Relaxed structures from a DFT study of Mg on C's site in SiC (P63mc)

They can include metastable forms and reference structures, such as a clean host or a free molecule. Learned potentials proposed many of the starting structures, and made any amorphous part.

A periodic cell (C47MgSi48, charge -2), relaxed in DD-RSH-CAM:
96
Lattice="0 0 10.0772 9.2335 5.3309 0 0 10.6619 0" pbc="T T T"
Si 0 5.325 0.005
Si 6.103 5.341 0.019
Si 3.08 5.373 0.018
Si 1.513 8.013 0.015
Si 4.611 7.999 0.005
Si 7.697 7.964 0.016
Si 6.194 10.642 0.018
Si 7.676 13.275 0.018
Si 8.762 15.717 0.234
Mg 1.276 11.398 1.199
C 1.545 2.671 1.886
C 4.629 2.673 1.887
C 3.071 5.3 1.9
C 6.104 5.352 1.899
C 1.555 7.868 1.897
C 4.577 7.999 1.892
C 7.594 8.072 1.899
C 9.216 10.625 1.892
C 3.085 10.666 1.885
C 6.125 10.67 1.9
C 7.686 13.271 1.897
Si 7.851 15.189 2.368
Si 1.527 4.42 2.515
Si 4.621 4.446 2.522
Si 3.081 7.061 2.528
Si 6.107 7.105 2.516
Si 4.59 9.773 2.515
Si 7.655 9.797 2.529
Si 6.16 12.441 2.52
Si 9.206 12.397 2.514
Si 3.122 1.804 2.559
Si 8.999 7.094 2.632
Si 1.393 9.57 2.632
C 3.069 1.772 4.435
C 1.538 4.449 4.408
C 4.614 4.435 4.415
C 7.717 4.455 4.379
C 3.08 7.097 4.425
C 6.151 7.111 4.417
C 4.621 9.769 4.408
C 7.686 9.78 4.426
C 6.146 12.44 4.413
C 9.232 12.433 4.416
C 9.211 7.147 4.504
C 1.56 9.734 4.502
Si 1.525 2.686 5.05
Si 4.617 2.666 5.044
Si 3.082 5.324 5.039
Si 6.176 5.315 5.008
Si 4.617 7.993 5.038
Si 3.087 10.639 5.048
Si 6.152 10.668 5.039
Si 9.231 10.663 5.038
Si 7.69 13.352 5.008
Si 9.23 5.329 5.054
Si 1.542 7.971 5.076
Si 7.676 8.012 5.077
C 1.538 2.686 6.922
C 4.615 2.664 6.928
C 3.077 5.33 6.924
C 6.148 5.324 6.903
C 4.616 7.995 6.926
C 3.095 10.649 6.92
C 6.154 10.66 6.924
C 9.232 10.661 6.927
C 7.685 13.323 6.902
C 0.008 0.004 6.952
C 1.533 7.974 6.95
C 7.673 8.002 6.951
Si 1.574 0.908 7.576
Si 3.085 3.557 7.561
Si 6.16 3.556 7.552
Si 1.537 6.209 7.577
Si 4.619 6.219 7.555
Si 7.683 6.21 7.558
Si 3.072 8.879 7.553
Si 6.146 8.887 7.578
Si 9.226 8.882 7.553
Si 4.623 11.553 7.56
Si 7.695 11.551 7.555
Si 9.22 14.208 7.558
C 1.839 1.061 9.339
C 0.002 3.55 9.447
C 3.139 3.639 9.448
C 4.587 6.246 9.445
C 7.586 6.228 9.41
C 3.076 8.888 9.447
C 7.703 11.511 9.445
C 4.721 11.559 9.447
C 9.187 14.114 9.409
C 6.162 3.558 9.452
C 1.536 6.221 9.466
C 6.157 8.879 9.467
Si 1.61 2.764 9.989
Si 3.199 10.674 9.99
Si 4.635 2.675 10.075

A periodic cell (C47MgSi48, charge +2), relaxed in DD-RSH-CAM:
96
Lattice="0 0 10.0772 9.2335 5.3309 0 0 10.6619 0" pbc="T T T"
Si 1.528 2.705 0.012
Si 4.598 2.681 0.022
Si 6.115 5.327 0.026
Si 3.054 5.36 0.022
Si 1.54 8.035 0.01
Si 4.612 8.008 0.02
Si 7.705 8.011 0.012
Si 3.09 10.671 0.012
Si 6.149 10.665 0.021
Si 9.219 10.689 0.02
Si 7.646 13.331 0.024
Mg 9.071 15.819 1.126
C 1.571 2.724 1.9
C 4.607 2.687 1.901
C 6.033 5.345 1.907
C 3.021 5.383 1.899
C 7.731 7.93 1.902
C 4.607 8.012 1.902
C 1.479 8.107 1.904
C 6.157 10.63 1.898
C 3.145 10.702 1.9
C 9.219 10.686 1.902
C 7.628 13.269 1.907
Si 3.096 1.813 2.531
Si 1.52 4.494 2.528
Si 4.545 4.467 2.532
Si 6.136 7.097 2.535
Si 3.058 7.153 2.531
Si 4.642 9.771 2.529
Si 7.705 9.77 2.531
Si 6.122 12.41 2.532
Si 9.191 12.47 2.538
Si 0.112 1.848 2.626
Si 7.475 4.362 2.637
Si 1.684 9.871 2.649
C 3.067 1.795 4.426
C 1.518 4.466 4.419
C 4.579 4.456 4.423
C 3.06 7.129 4.42
C 6.139 7.115 4.429
C 4.608 9.781 4.42
C 7.684 9.784 4.419
C 6.128 12.438 4.423
C 9.21 12.46 4.431
C 7.639 4.437 4.523
C 9.23 7.12 4.484
C 1.534 9.801 4.498
Si 1.549 2.705 5.046
Si 4.605 2.684 5.048
Si 9.2 5.337 5.047
Si 3.054 5.351 5.046
Si 1.527 7.993 5.043
Si 4.601 8.011 5.047
Si 7.665 8.022 5.037
Si 6.143 10.669 5.046
Si 9.217 10.677 5.047
Si 6.098 5.34 5.057
Si 3.102 10.69 5.054
Si 7.653 13.313 5.056
C 1.543 2.723 6.923
C 4.605 2.684 6.94
C 6.093 5.342 6.936
C 3.058 5.354 6.937
C 1.544 7.993 6.927
C 4.6 8.014 6.939
C 7.672 8.04 6.922
C 3.112 10.674 6.927
C 6.146 10.671 6.937
C 9.219 10.676 6.939
C 7.653 13.308 6.937
C 9.221 5.35 7.045
Si 1.68 0.994 7.494
Si 7.537 6.309 7.502
Si 9.211 14.078 7.504
Si 3.087 3.595 7.578
Si 6.131 3.566 7.578
Si 1.526 6.219 7.579
Si 4.573 6.247 7.582
Si 3.076 8.899 7.572
Si 6.129 8.912 7.578
Si 9.222 8.911 7.571
Si 7.676 11.537 7.582
Si 4.638 11.576 7.579
Si 0.008 0.041 8.946
C 1.552 0.92 9.418
C 7.678 6.227 9.43
C 9.212 14.241 9.432
C 3.066 3.579 9.469
C 6.136 3.569 9.466
C 4.599 6.239 9.468
C 1.519 6.257 9.473
C 3.073 8.907 9.463
C 6.157 8.887 9.471
C 9.227 8.905 9.463
C 4.614 11.567 9.469
C 7.682 11.564 9.468

A periodic cell (C47MgSi48, charge +1, net moment 1 μB), relaxed in HSE06:
96
Lattice="0 0 10.0772 9.2335 5.3309 0 0 10.6619 0" pbc="T T T"
Si 0.02 5.329 0.002
Si 3.091 5.326 0.003
Si 4.62 7.996 -0.001
Si 6.17 10.654 0.003
Si 4.629 13.312 0.002
Mg 8.142 5.958 1.442
C 1.599 2.738 1.888
C 4.622 2.672 1.889
C 6.151 5.317 1.911
C 3.078 5.379 1.887
C 1.483 8.022 1.855
C 4.595 8.008 1.884
C 7.702 8.001 1.91
C 6.12 10.63 1.886
C 3.033 10.693 1.857
C 9.232 10.652 1.89
C 7.66 13.237 1.887
Si 1.348 9.886 2.322
Si 3.086 1.793 2.517
Si 4.59 4.449 2.532
Si 1.56 4.495 2.523
Si 3.044 7.153 2.513
Si 4.563 9.778 2.513
Si 7.68 9.787 2.534
Si 6.121 12.39 2.522
Si 9.22 12.422 2.517
Si 6.099 7.136 2.579
Si 7.54 14.861 2.749
Si 0.139 2.026 2.755
C 1.477 9.81 4.319
C 3.067 1.794 4.409
C 1.537 4.465 4.414
C 4.601 4.453 4.422
C 3.065 7.128 4.399
C 6.149 7.111 4.45
C 4.594 9.774 4.399
C 7.678 9.78 4.424
C 6.136 12.429 4.413
C 9.214 12.44 4.408
C 0.003 1.845 4.558
C 7.637 15.067 4.554
Si 4.608 2.67 5.04
Si 9.218 5.339 5.035
Si 3.069 5.356 5.04
Si 1.519 8.027 4.984
Si 4.595 8.009 5.045
Si 3.043 10.664 4.984
Si 6.132 10.657 5.039
Si 9.227 10.668 5.04
Si 1.569 2.712 5.089
Si 6.119 5.333 5.095
Si 7.673 8.027 5.095
Si 7.669 13.278 5.088
C 1.565 2.692 6.944
C 0.004 5.327 6.926
C 3.09 5.335 6.926
C 1.552 7.993 6.877
C 4.617 7.997 6.931
C 0.017 10.653 6.926
C 3.088 10.654 6.877
C 6.158 10.65 6.926
C 4.622 13.327 6.926
C 7.686 13.293 6.943
C 6.157 5.334 6.972
C 7.694 7.994 6.973
Si 1.548 6.219 7.538
Si 0.011 8.844 7.494
Si 3.075 8.888 7.535
Si 4.623 11.544 7.539
Si 1.581 11.564 7.495
Si 0.016 3.559 7.561
Si 3.1 3.564 7.571
Si 4.616 6.228 7.566
Si 7.722 6.205 7.567
Si 6.15 8.883 7.566
Si 7.698 11.527 7.57
Si 6.161 14.202 7.56
C 1.565 6.191 9.435
C 0.032 8.768 9.351
C 3.086 8.883 9.44
C 4.658 11.544 9.436
C 1.659 11.587 9.351
C 0.028 3.554 9.455
C 3.107 3.556 9.463
C 4.63 6.223 9.46
C 7.769 6.177 9.486
C 6.163 8.874 9.46
C 7.709 11.529 9.463
C 6.17 14.194 9.454
Si 0.317 10.482 9.905
Si 6.133 5.291 10.043
Si 7.72 8.035 10.042
Si 1.566 2.667 10.069
Si 1.559 7.949 10.052
Si 3.131 10.671 10.054
Si 7.709 13.307 10.068

A periodic cell (C47MgSi48, charge +1, net moment 1 μB), relaxed in DD-RSH-CAM:
96
Lattice="0 0 10.0772 9.2335 5.3309 0 0 10.6619 0" pbc="T T T"
Si 0.02 5.33 0.001
Si 3.091 5.326 0.003
Si 4.62 7.996 -0.001
Si 6.17 10.654 0.003
Si 4.629 13.312 0.002
Mg 8.137 5.961 1.44
C 1.6 2.738 1.888
C 4.622 2.672 1.889
C 6.15 5.317 1.91
C 3.077 5.379 1.887
C 1.483 8.021 1.856
C 4.595 8.008 1.884
C 7.701 8.001 1.909
C 6.119 10.63 1.886
C 3.034 10.693 1.857
C 9.232 10.652 1.89
C 7.66 13.236 1.887
Si 1.351 9.884 2.325
Si 3.086 1.793 2.518
Si 4.59 4.449 2.532
Si 1.56 4.494 2.523
Si 3.045 7.153 2.514
Si 4.564 9.777 2.513
Si 7.68 9.787 2.534
Si 6.121 12.39 2.521
Si 9.22 12.422 2.517
Si 6.098 7.136 2.579
Si 7.541 14.862 2.748
Si 0.138 2.027 2.754
C 1.478 9.81 4.32
C 3.067 1.793 4.409
C 1.537 4.464 4.414
C 4.601 4.453 4.422
C 3.065 7.128 4.4
C 6.149 7.11 4.45
C 4.595 9.773 4.399
C 7.678 9.78 4.424
C 6.136 12.429 4.413
C 9.213 12.44 4.409
C 0.003 1.844 4.557
C 7.636 15.066 4.554
Si 4.608 2.67 5.04
Si 9.218 5.339 5.034
Si 3.069 5.355 5.04
Si 1.519 8.026 4.985
Si 4.596 8.009 5.045
Si 3.044 10.664 4.985
Si 6.132 10.657 5.039
Si 9.227 10.668 5.04
Si 1.569 2.712 5.089
Si 6.119 5.332 5.094
Si 7.674 8.027 5.095
Si 7.669 13.279 5.088
C 1.564 2.692 6.943
C 0.004 5.327 6.926
C 3.09 5.335 6.926
C 1.552 7.993 6.877
C 4.617 7.997 6.931
C 0.017 10.653 6.926
C 3.088 10.654 6.877
C 6.158 10.651 6.926
C 4.622 13.327 6.926
C 7.686 13.293 6.943
C 6.157 5.334 6.972
C 7.694 7.994 6.973
Si 1.548 6.219 7.538
Si 0.011 8.844 7.495
Si 3.075 8.888 7.535
Si 4.624 11.545 7.539
Si 1.582 11.564 7.495
Si 0.016 3.559 7.56
Si 3.1 3.564 7.571
Si 4.616 6.227 7.566
Si 7.722 6.205 7.567
Si 6.15 8.883 7.566
Si 7.698 11.528 7.571
Si 6.161 14.202 7.56
C 1.565 6.191 9.436
C 0.032 8.768 9.352
C 3.086 8.884 9.441
C 4.658 11.544 9.436
C 1.66 11.587 9.351
C 0.028 3.555 9.455
C 3.107 3.557 9.463
C 4.629 6.223 9.46
C 7.768 6.178 9.486
C 6.162 8.875 9.46
C 7.709 11.529 9.463
C 6.17 14.194 9.454
Si 0.317 10.483 9.907
Si 6.133 5.291 10.042
Si 7.72 8.035 10.041
Si 1.566 2.667 10.068
Si 1.559 7.95 10.052
Si 3.131 10.671 10.054
Si 7.708 13.307 10.068

A periodic cell (C47MgSi48, charge +3, atomic moments summing to 0.5 μB), relaxed in r2SCAN:
96
Lattice="0 0 10.0772 9.2335 5.3309 0 0 10.6619 0" pbc="T T T"
Si 1.534 2.688 -0.001
Si 0.003 5.322 0.025
Si 3.093 5.309 0.026
Si 6.157 5.3 0.017
Si 1.569 7.958 0.019
Si 4.631 7.968 0.024
Si 7.696 8.003 0.018
Si 6.166 10.651 0.025
Si 4.62 13.309 0.028
Si 7.691 13.314 0.02
Mg 0.638 10.957 1.2
C 1.493 2.587 1.913
C 3.09 5.277 1.906
C 6.189 5.324 1.905
C 1.573 7.878 1.912
C 4.61 7.975 1.908
C 7.627 8.043 1.911
C 3.035 10.62 1.911
C 9.232 10.635 1.909
C 6.149 10.668 1.905
C 4.61 13.301 1.911
C 7.73 13.343 1.907
Si 1.537 4.423 2.542
Si 4.631 4.408 2.538
Si 3.114 7.03 2.548
Si 0.004 7.068 2.549
Si 6.133 7.1 2.547
Si 4.634 9.749 2.541
Si 7.671 9.807 2.547
Si 6.154 12.439 2.541
Si 3.079 12.409 2.564
Si 7.701 15.105 2.59
Si 9.097 7.312 2.717
Si 1.72 9.509 2.739
C 1.545 4.42 4.428
C 4.627 4.415 4.425
C 0.01 7.082 4.438
C 3.092 7.071 4.436
C 6.157 7.094 4.436
C 4.625 9.754 4.429
C 7.694 9.767 4.435
C 3.079 12.412 4.445
C 6.159 12.426 4.427
C 9.224 7.11 4.54
C 7.714 15.093 4.465
C 1.564 9.726 4.554
Si 6.143 5.32 5.045
Si 7.7 13.288 5.045
Si 1.567 2.67 5.074
Si 0.005 5.307 5.061
Si 3.091 5.298 5.059
Si 1.559 7.918 5.088
Si 4.618 7.977 5.061
Si 7.657 8.014 5.082
Si 0.005 10.64 5.084
Si 3.121 10.645 5.08
Si 6.16 10.653 5.058
Si 4.628 13.31 5.061
C 1.554 2.674 6.949
C 0.007 5.308 6.948
C 3.086 5.303 6.946
C 6.13 5.303 6.924
C 4.621 7.977 6.947
C 7.68 8.019 6.947
C 6.159 10.648 6.945
C 4.627 13.308 6.949
C 7.682 13.286 6.927
C 1.572 7.936 6.952
C 3.118 10.635 6.953
C 0.002 10.64 7.074
Si 7.561 6.283 7.51
Si 0.012 8.709 7.515
Si 1.66 11.594 7.513
Si 0.001 3.549 7.582
Si 3.105 3.546 7.585
Si 1.554 6.164 7.592
Si 4.603 6.203 7.581
Si 3.096 8.852 7.583
Si 6.136 8.89 7.59
Si 4.648 11.542 7.587
Si 7.696 11.512 7.582
Si 6.157 14.193 7.579
Si 9.187 15.951 9.04
C 7.672 6.225 9.427
C 0.016 8.838 9.437
C 1.556 11.536 9.427
C -0.001 3.542 9.473
C 3.084 3.533 9.479
C 1.55 6.191 9.481
C 4.629 6.197 9.475
C 3.089 8.855 9.473
C 6.159 8.873 9.48
C 4.627 11.537 9.479
C 7.703 11.54 9.476
C 6.164 14.196 9.473
Si 3.127 10.611 10.073
